Relaxed structures: Sb(0001) on NaCl(110) (rock salt structure)

The metal film is strained to fit the substrate, and the learned potential PET-MAD placed it. DFT then relaxed the substrate's upper half and the film's two nearest planes, with the rest of the film rigid.

The substrate's slab alone (30 Cl and 30 Na atoms), relaxed in r2SCAN+rVV10:
60
Lattice="7.8732 0 0 0 16.7015 0 0 0 31.1604" pbc="T T F"
Cl 1.975 0 5.5
Cl 5.912 0 5.5
Cl 1.975 5.567 5.5
Cl 5.912 5.567 5.5
Cl 1.975 11.134 5.5
Cl 5.912 11.134 5.5
Na 1.963 2.788 5.679
Na 5.899 2.788 5.679
Na 1.963 8.355 5.679
Na 5.899 8.355 5.679
Na 1.963 13.923 5.679
Na 5.899 13.923 5.679
Na 0.01 0.002 7.423
Na 3.946 0.002 7.423
Na 0.01 5.569 7.423
Na 3.946 5.569 7.423
Na 0.01 11.137 7.423
Na 3.946 11.137 7.423
Cl 0 2.784 7.505
Cl 3.936 2.784 7.505
Cl 0 8.351 7.505
Cl 3.936 8.351 7.505
Cl 0 13.918 7.505
Cl 3.936 13.918 7.505
Cl 1.968 0 9.481
Cl 5.905 0 9.481
Na 1.968 2.784 9.481
Na 5.905 2.784 9.481
Cl 1.968 5.567 9.481
Cl 5.905 5.567 9.481
Na 1.968 8.351 9.481
Na 5.905 8.351 9.481
Cl 1.968 11.134 9.481
Cl 5.905 11.134 9.481
Na 1.968 13.918 9.481
Na 5.905 13.918 9.481
Na 3.923 0.004 11.539
Na 7.859 0.004 11.539
Cl -0.001 2.785 11.452
Cl 3.936 2.785 11.452
Na 3.923 5.572 11.539
Na 7.859 5.572 11.539
Cl -0.001 8.352 11.452
Cl 3.936 8.352 11.452
Na 3.923 11.139 11.539
Na 7.859 11.139 11.539
Cl -0.001 13.919 11.452
Cl 3.936 13.919 11.452
Na 1.963 2.795 13.275
Na 5.899 2.795 13.275
Na 1.963 8.362 13.275
Na 5.899 8.362 13.275
Na 1.963 13.929 13.275
Na 5.899 13.929 13.275
Cl 1.954 0 13.451
Cl 5.89 0 13.451
Cl 1.954 5.567 13.451
Cl 5.89 5.567 13.451
Cl 1.954 11.134 13.451
Cl 5.89 11.134 13.451

The strained film alone (48 Sb atoms), relaxed in r2SCAN+rVV10:
48
Lattice="7.8732 0 0 0 16.7015 0 0 0 31.1604" pbc="T T F"
Sb 1.06 1.767 15.61
Sb 4.996 3.855 15.61
Sb 1.06 5.942 15.61
Sb 4.996 8.03 15.61
Sb 1.06 10.118 15.61
Sb 4.996 12.205 15.61
Sb 1.06 14.293 15.61
Sb 4.996 16.381 15.61
Sb 6.334 1.767 17.103
Sb 2.397 3.855 17.103
Sb 6.334 5.942 17.103
Sb 2.397 8.03 17.103
Sb 6.334 10.118 17.103
Sb 2.397 12.205 17.103
Sb 6.334 14.293 17.103
Sb 2.397 16.381 17.103
Sb 3.915 1.768 19.411
Sb 7.851 3.855 19.411
Sb 3.915 5.943 19.411
Sb 7.851 8.031 19.411
Sb 3.915 10.118 19.411
Sb 7.851 12.206 19.411
Sb 3.915 14.294 19.411
Sb 7.851 16.381 19.411
Sb 1.29 1.768 20.921
Sb 5.227 3.855 20.921
Sb 1.29 5.943 20.921
Sb 5.227 8.031 20.921
Sb 1.29 10.118 20.921
Sb 5.227 12.206 20.921
Sb 1.29 14.294 20.921
Sb 5.227 16.381 20.921
Sb 6.539 1.768 23.192
Sb 2.602 3.855 23.192
Sb 6.539 5.943 23.192
Sb 2.602 8.031 23.192
Sb 6.539 10.118 23.192
Sb 2.602 12.206 23.192
Sb 6.539 14.294 23.192
Sb 2.602 16.381 23.192
Sb 3.915 1.768 24.703
Sb 7.851 3.855 24.703
Sb 3.915 5.943 24.703
Sb 7.851 8.031 24.703
Sb 3.915 10.118 24.703
Sb 7.851 12.206 24.703
Sb 3.915 14.294 24.703
Sb 7.851 16.381 24.703
